Relaxed crystal structures

InAs2Se6 (C2/c), relaxed in r2SCAN+rVV10:
{"group": "C2/c", "cell": {"a": 13.681, "b": 12.244, "c": 7.869, "beta": 123.3}, "sites": [["In", "4e", 0, 0.1503, 0.25], ["As", "8f", 0.1968, 0.4039, 0.4884], ["Se", "8f", 0.0636, 0.4476, 0.9856], ["Se", "8f", 0.1388, 0.2501, 0.5955], ["Se", "8f", 0.1415, 0.0445, 0.1855]]}

Ni3Be2Si (P-3m1), relaxed in r2SCAN+rVV10:
{"group": "P-3m1", "cell": {"a": 3.76, "c": 4.612}, "sites": [["Ni", "1a", 0, 0, 0], ["Ni", "2d", "1/3", "2/3", 0.3286], ["Be", "2d", "1/3", "2/3", 0.8399], ["Si", "1b", 0, 0, 0.5]]}

TaRu2 (Pnma), relaxed in r2SCAN+rVV10:
{"group": "Pnma", "cell": {"a": 5.351, "b": 4.213, "c": 7.931}, "sites": [["Ta", "4c", 0.1798, 0.25, 0.1042], ["Ru", "4c", 0.0472, 0.25, 0.7723], ["Ru", "4c", 0.1704, 0.25, 0.4392]]}

TaRu2 (I4/mmm), relaxed in r2SCAN+rVV10:
{"group": "I4/mmm", "cell": {"a": 2.754, "c": 11.832}, "sites": [["Ta", "2a", 0, 0, 0], ["Ru", "4e", 0, 0, 0.3215]]}

Pt7Cu5 (Pmm2), relaxed in r2SCAN+rVV10:
{"group": "Pmm2", "cell": {"a": 2.72, "b": 8.106, "c": 7.439}, "sites": [["Pt", "1a", 0, 0, 0], ["Pt", "1a", 0, 0, 0.4657], ["Pt", "1d", 0.5, 0.5, 0.2142], ["Pt", "2g", 0, 0.3354, 0.481], ["Pt", "2h", 0.5, 0.1749, 0.7409], ["Cu", "1d", 0.5, 0.5, 0.7448], ["Cu", "2g", 0, 0.3365, 0.9801], ["Cu", "2h", 0.5, 0.1728, 0.2277]]}

Pt7Cu5 (C2/m), relaxed in r2SCAN+rVV10:
{"group": "C2/m", "cell": {"a": 8.794, "b": 8.128, "c": 4.689, "beta": 100.33}, "sites": [["Pt", "2a", 0, 0, 0], ["Pt", "4i", 0.2565, 0, 0.7511], ["Pt", "8j", 0.2448, 0.3324, 0.7465], ["Cu", "4g", 0, 0.332, 0], ["Cu", "4h", 0, 0.1663, 0.5], ["Cu", "2d", 0, 0.5, 0.5]]}

Ni3Be2Si (P-3m1), relaxed in PBEsol:
{"group": "P-3m1", "cell": {"a": 3.763, "c": 4.617}, "sites": [["Ni", "1a", 0, 0, 0], ["Ni", "2d", "1/3", "2/3", 0.3285], ["Be", "2d", "1/3", "2/3", 0.8412], ["Si", "1b", 0, 0, 0.5]]}

Ti5NbC3 (C2/m), relaxed in r2SCAN+rVV10:
{"group": "C2/m", "cell": {"a": 9.515, "b": 7.091, "c": 7.811, "beta": 115.09}, "sites": [["Ti", "4g", 0, 0.2994, 0], ["Ti", "4i", 0.2334, 0, 0.0294], ["Ti", "4i", 0.4315, 0, 0.6338], ["Ti", "8j", 0.1684, 0.202, 0.6698], ["Nb", "4i", 0.0996, 0, 0.3014], ["C", "2a", 0, 0, 0], ["C", "2c", 0, 0, 0.5], ["C", "4i", 0.3341, 0, 0.8346], ["C", "4i", 0.3377, 0, 0.3319]]}

Ti5NbC3 (C2/m), relaxed in r2SCAN+rVV10:
{"group": "C2/m", "cell": {"a": 10.551, "b": 6.105, "c": 18.255, "beta": 125.19}, "sites": [["Nb", "4i", 0.2477, 0, 0.0811], ["Nb", "4i", 0.2484, 0, 0.5839], ["Ti", "4i", 0.2414, 0, 0.4101], ["Ti", "4i", 0.2476, 0, 0.7458], ["Ti", "4i", 0.2429, 0, 0.2519], ["Ti", "4i", 0.2452, 0, 0.918], ["Ti", "8j", 0.005, 0.2392, 0.9178], ["Ti", "8j", 0.0029, 0.2384, 0.2511], ["Ti", "8j", 0.0078, 0.24, 0.5863], ["C", "2a", 0, 0, 0], ["C", "2c", 0, 0, 0.5], ["C", "4i", -0.004, 0, 0.332], ["C", "4i", -0.0011, 0, 0.1666], ["C", "4e", 0.25, 0.25, 0], ["C", "8j", 0.2481, 0.249, 0.3321]]}
